Relaxed structures: amorphous Co62B21Ta17

A learned potential made each cell by melting and quenching, and DFT then relaxed it at 0 K.

A cell of the glass, with its volume free (21 B, 62 Co and 17 Ta atoms), relaxed in r2SCAN:
100
Lattice="10.247 0 0 0 10.247 0 0 0 10.247" pbc="T T T"
Ta 0.31 5.5 0.219
Co 1.757 9.302 0.325
Ta 0.962 1.442 0.414
Co 9.154 9.742 0.371
B 8.661 1.579 0.536
Co 5.384 8.456 0.616
B 7.512 4.917 0.789
Co 5.949 6.163 0.942
Co 8.253 7.02 0.906
Co 6.739 0.472 0.964
Ta 3.14 6.795 1.06
B 7.395 8.86 1.107
Co 0.282 7.823 1.154
Ta 3.777 10.202 1.387
Co 2.064 3.912 1.518
Co 7.337 2.996 1.623
Ta 4.904 4.161 1.864
Co 9.16 4.719 1.95
B 3.476 2.205 2.136
Co 9.706 2.374 2.087
B 6.7 7.641 2.151
Co 0.432 10.062 2.408
Co 5.422 1.678 2.553
Co 2.253 8.612 2.567
Co 1.251 6.291 2.706
Co 8.61 8.948 2.739
Co 1.682 1.892 2.879
Co 4.829 7.313 2.855
Co 6.115 9.513 2.914
Co 7.783 1.177 3.15
Ta 6.961 5.416 3.186
B 0.221 8.084 3.19
Co 3.37 5.236 3.304
Co 9.094 6.599 3.262
B 2.98 3.29 3.546
B 6.53 3.03 3.615
B 2.981 7.14 3.643
B 2.008 0.142 3.775
Co 8.567 3.45 3.807
Ta 0.74 4.196 3.897
Co 3.635 1.316 4.125
Co 6.993 7.686 4.165
Ta 4.03 9.219 4.324
Ta 10.087 1.215 4.446
B 0.36 6.706 4.555
Co 4.788 3.505 4.684
Co 5.898 1.075 4.815
Co 1.332 8.697 4.77
Co 7.886 9.87 4.933
B 2.884 4.414 5.106
Co 2.148 6.275 5.177
Co 9.179 7.99 5.205
Co 2.063 2.511 5.297
Ta 4.732 6.219 5.253
Co 7.063 4.223 5.386
Co 7.998 1.926 5.648
B 9.281 3.53 5.616
Co 9.314 5.489 5.552
Co 5.996 8.901 5.843
B 4.325 1.983 6.032
Co 7.165 6.438 6.124
B 6.055 2.693 6.186
Co 3.336 8.141 6.342
Ta 2.045 0.177 6.378
Co 1.182 4.446 6.559
Co 9.648 10.143 6.603
Co 10.233 2.28 6.771
Co 4.508 0.117 6.907
Co 3.426 3.688 6.97
Ta 0.87 7.44 6.968
Co 5.675 4.747 7.23
B 8.937 6.675 7.162
Co 7.977 8.411 7.182
B 1.919 2.399 7.3
Ta 7.042 0.553 7.412
Co 3.253 6.054 7.522
Co 5.552 7.583 7.623
Ta 7.933 3.447 7.679
Co 5.143 2.306 7.955
Co 9.723 5.131 8.088
B 0.922 1.289 8.238
B 1.476 5.396 8.328
Co 0.71 9.577 8.608
B 8.892 9.59 8.56
B 4.415 4.324 8.673
Co 2.832 0.928 8.757
Co 9.263 1.304 8.799
Ta 3.502 8.708 8.8
Co 1.089 3.303 8.915
Ta 7.39 6.162 8.907
Co 9.473 7.664 9.075
Co 5.267 0.237 9.315
Co 4.744 6.252 9.326
Co 1.657 7.17 9.296
Co 7.151 8.797 9.36
Co 6.979 1.951 9.578
Co 6.144 4.068 9.705
Co 2.809 4.856 9.697
Co 8.87 3.539 10.044
Ta 3.887 2.552 10.149

A cell of the glass, with its volume free (21 B, 62 Co and 17 Ta atoms), relaxed in r2SCAN:
100
Lattice="10.2622 0 0 0 10.2622 0 0 0 10.2622" pbc="T T T"
Co 8.092 3.847 0.16
Ta 3.15 4.069 0.184
Co 9.401 5.998 0.316
Co 4.325 8.059 0.324
Ta 9.69 1.753 0.456
B 3.097 6.47 0.476
Co 1.343 7.586 0.682
B 1.556 2.251 0.947
Ta 2.48 9.937 0.948
Co 8.21 7.914 0.969
B 0.798 5.313 1.266
Co 7.165 1.218 1.355
Co 5.68 3.575 1.378
Co 4.772 5.861 1.577
Co 10.159 9.454 1.609
B 8.087 9.77 1.731
Co 4.898 10.074 1.689
Co 3.308 1.964 1.811
Co 7.346 5.44 1.894
Co 1.47 3.661 2.194
Co 2.424 5.872 2.235
Ta 6.123 7.893 2.316
B 8.762 6.684 2.44
B 9.093 0.936 2.624
Co 1.018 1.078 2.579
Co 3.492 7.997 2.609
Co 9.669 4.963 2.727
Ta 7.884 3.086 2.795
Co 3.793 4.093 2.918
Ta 0.718 7.5 3.245
Ta 5.267 1.794 3.306
Co 8.396 8.429 3.269
Co 3.035 0.077 3.442
Co 7.364 0.303 3.564
Co 5.951 4.568 3.696
Co 10.202 2.737 3.756
Co 5.114 9.525 4.021
B 2.769 6.591 4.142
Co 9.829 9.959 4.135
Co 2.625 2.445 4.159
Co 7.659 6.277 4.183
Co 1.509 4.776 4.305
Co 5.014 6.962 4.421
B 9.916 5.638 4.597
B 6.815 8.084 4.606
B 6.758 2.815 4.854
Co 2.975 8.442 5.029
Co 1.328 0.621 5.12
Co 8.251 4.128 5.081
Co 3.768 5.064 5.065
Co 9.412 7.7 5.243
B 0.903 8.849 5.329
B 0.973 2.58 5.403
Co 4.763 3.022 5.476
Co 6.292 0.944 5.614
Ta 8.889 1.669 5.628
Co 7.88 9.447 5.615
Co 6.192 5.097 5.933
Ta 3.79 0.728 5.971
B 8.93 5.872 6
Co 5.56 8.872 6.086
Co 0.058 4.139 6.206
Ta 1.259 6.65 6.16
Co 2.491 3.534 6.309
Co 7.206 7.13 6.564
Co 4.031 6.772 6.682
B 3.848 8.812 7.033
Co 1.923 9.414 6.975
Co 9.84 9.312 7.053
B 9.241 7.155 7.164
Ta 6.613 2.809 7.259
Co 4.342 4.497 7.388
B 7.062 9.022 7.541
Co 7.936 0.547 7.622
Ta 1.213 1.602 7.574
B 5.986 5.79 7.838
Co 5.577 0.334 7.894
Co 3.929 2.353 7.941
B 0.443 3.923 8.043
Co 2.049 5.083 8.099
Ta 8.483 5.129 8.109
Co 9.185 2.683 8.171
Co 5.443 7.954 8.27
B 9.634 0.69 8.567
Co 0.231 6.999 8.689
Ta 2.628 7.707 8.706
Co 3.45 10.142 8.651
Co 8.157 7.784 8.772
Co 4.315 5.956 9.171
Co 0.857 9.638 9.238
Co 5.855 4.002 9.264
Co 7.277 1.79 9.456
Co 2.387 1.67 9.655
B 1.444 5.834 9.899
Co 8.722 9.934 9.94
Co 0.557 3.881 9.956
Ta 6.38 9.426 10.022
Ta 6.595 6.319 10.057
B 9.828 8.258 10.078
Ta 4.921 1.673 10.181

A cell of the glass, with its volume free (21 B, 62 Co and 17 Ta atoms), relaxed in r2SCAN:
100
Lattice="10.245 0 0 0 10.245 0 0 0 10.245" pbc="T T T"
Co 0.912 5.944 0.023
Co 0.388 9.7 0.247
B 2.619 0.321 0.381
B 9.863 2.841 0.432
Co 1.403 1.937 0.547
B 2.721 3.503 0.664
Co 9.084 1.024 0.915
Co 6.348 0.533 1.036
Co 5.469 5.643 0.953
Co 7.952 6.342 1.033
Ta 2.348 8.165 1.042
Co 3.97 1.882 1.103
Co 9.988 7.624 1.081
Co 6.064 8.208 1.077
Co 3.051 5.536 1.2
Co 6.072 3.152 1.424
Co 0.813 4.087 1.408
B 4.258 3.929 1.451
Co 8.52 3.854 1.499
B 9.759 5.601 1.636
Co 4.035 9.836 1.807
B 6.917 4.905 1.97
Ta 1.605 0.537 2.505
Co 4.251 7.321 2.458
Ta 8.455 9.143 2.471
B 5.241 1.232 2.581
Co 10.097 2.224 2.635
Co 1.238 6.108 2.7
Ta 7.542 1.651 2.978
Co 6.616 6.725 2.954
Ta 2.575 3.528 3.112
Co 0.716 8.537 3.061
Co 4.95 5.019 3.16
Co 9.073 6.742 3.243
B 3.076 9.007 3.386
B 3.129 5.763 3.507
Ta 5.709 9.369 3.538
Co 7.239 4.169 3.734
Co 3.619 0.977 3.808
Co 5.074 2.835 3.754
Ta 9.865 4.303 3.82
Co 9.738 0.584 4.294
B 0.561 6.928 4.401
Co 2.554 7.383 4.392
Co 7.474 8.007 4.595
B 7.69 10.139 4.64
Co 5.025 7.038 4.752
Co 1.348 2.264 4.875
Co 1.655 9.828 4.858
Co 9.581 8.611 5.001
Co 8.323 2.354 5.112
Co 1.523 5.192 5.226
Co 6.971 5.957 5.35
Co 3.832 9.149 5.427
Co 3.858 5.113 5.538
B 3.17 0.761 5.64
Ta 5.892 1.247 5.623
B 8.172 4.284 5.573
Co 9.481 6.112 5.653
Co 6.028 3.799 5.842
Co 3.713 2.639 5.897
B 9.955 1.672 6.158
B 3.573 7.166 6.195
B 0.127 10.108 6.27
Co 10.002 3.725 6.403
Co 8.385 0.254 6.541
Ta 6.024 8.807 6.496
Ta 1.2 7.857 6.574
Co 8.28 7.758 6.831
Co 1.693 0.942 6.896
Co 1.954 3.623 7.064
Co 4.206 0.432 7.317
B 4.146 4.071 7.351
Co 8.139 5.231 7.359
Ta 7.902 2.691 7.495
Co 0.392 5.607 7.75
Ta 5.693 5.918 7.661
Co 3.664 8.279 7.876
Co 5.451 2.686 7.952
Ta 2.814 5.851 8.12
B 7.877 9.252 8.124
Co 9.902 9.407 8.163
Co 6.513 0.507 8.422
Ta 0.114 1.822 8.614
B 8.462 0.57 8.829
Co 6.322 8.166 8.789
Co 2.117 9.913 8.783
Ta 3.155 2.068 8.858
Co 1.252 7.775 9.047
Ta 8.889 7.07 9.059
Co 1.496 3.929 9.315
Co 9.301 4.279 9.3
Co 4.34 4.269 9.568
Co 6.933 4.563 9.606
Ta 4.599 9.782 9.672
B 5.541 1.906 9.846
B 6.536 6.57 9.827
Co 7.622 2.25 9.909
Co 4.299 7.074 9.862
Co 8.052 9.259 10.196

A cell of the glass, with its volume free (21 B, 62 Co and 17 Ta atoms), relaxed in r2SCAN:
100
Lattice="10.2513 0 0 0 10.2513 0 0 0 10.2513" pbc="T T T"
B 2.715 8.78 0.042
Co 2.613 1.928 0.129
Co 4.179 10.21 0.083
Co 7.145 3.16 0.226
Co 3.995 5.013 0.275
Co 4.98 2.453 0.455
Co 10.138 6.25 0.501
Co 2.386 6.739 0.536
Ta 1.527 4.13 0.668
B 6.261 6.79 0.761
Co 6.102 8.953 0.875
B 10.031 10.112 0.885
Co 8.205 0.959 0.967
Co 7.863 5.489 0.989
B 6.138 0.778 1.125
Co 1.908 0.038 1.242
Ta 8.531 8.236 1.261
B 4.545 6.721 1.368
Co 0.357 1.907 1.485
Co 3.561 8.45 1.905
Ta 5.719 4.701 1.996
Ta 8.743 3.275 2.192
B 1.144 5.818 2.222
Co 3.578 3.323 2.269
Ta 1.077 8.134 2.326
B 2.131 1.88 2.385
Co 6.465 2.268 2.46
Ta 4.315 0.66 2.596
Co 3.113 5.696 2.65
Co 6.671 6.999 2.763
Co 9.616 10.143 2.815
Co 7.112 10 2.893
Ta 9.216 5.948 3.097
B 4.511 6.99 3.095
Co 1.145 3.979 3.287
B 8.066 1.406 3.482
Co 5.221 8.702 3.593
Co 2.108 10.173 3.679
Co 8.782 8.172 3.779
Co 7.22 4.485 3.921
Ta 0.197 1.681 4.085
Co 1.187 6.482 4.211
Co 2.974 2.25 4.3
B 9.52 3.966 4.251
Co 4.976 3.515 4.404
B 7.027 8.442 4.414
Co 6.238 1.61 4.66
Co 5.135 5.974 4.702
B 6.254 9.919 4.842
Ta 3.119 8.088 4.891
Co 4.292 0.112 5.142
Co 8.367 0.179 5.086
Co 7.346 6.602 5.138
Co 8.337 2.717 5.216
Ta 2.84 4.985 5.162
Ta 0.34 8.884 5.166
B 1.472 3.012 5.34
B 8.549 4.863 5.516
Co 9.595 6.643 5.809
Co 0.32 4.482 5.905
Co 5.616 8.229 5.967
Ta 2.092 0.741 6.229
Co 6.643 4.382 6.221
B 6.73 2.328 6.433
Co 8.047 8.588 6.48
Co 0.004 2.069 6.594
Co 1.583 6.715 6.625
Co 6.248 0.281 6.742
Co 4.525 1.951 6.676
Co 2.625 3.229 6.848
Co 4.601 4.548 6.948
B 1.69 8.839 7.131
Co 4.26 6.809 7.159
Co 10.131 10.067 7.239
Co 7.854 6.132 7.391
Co 8.207 1.12 7.485
Ta 8.548 3.612 7.746
Ta 4.14 9.588 7.741
Ta 9.833 7.754 8.117
Co 6.392 8.497 8.136
Co 0.101 5.33 8.195
B 2.896 1.58 8.296
Co 6.196 2.665 8.28
Co 2.72 5.366 8.359
Co 1.228 3.324 8.512
Co 2.508 7.764 8.563
Co 1.975 10.11 8.817
B 4.602 1.46 8.884
Co 3.814 3.375 8.88
Ta 6.081 5.105 9.085
Ta 0.065 1.35 9.303
B 7.965 1.798 9.307
B 8.63 5.593 9.3
B 1.218 6.476 9.282
Co 8.508 9.632 9.275
Co 6.372 0.49 9.352
Co 7.515 7.281 9.556
Co 4.643 7.55 9.762
Co 9.458 3.836 10.064
Co 0.642 8.588 10.15
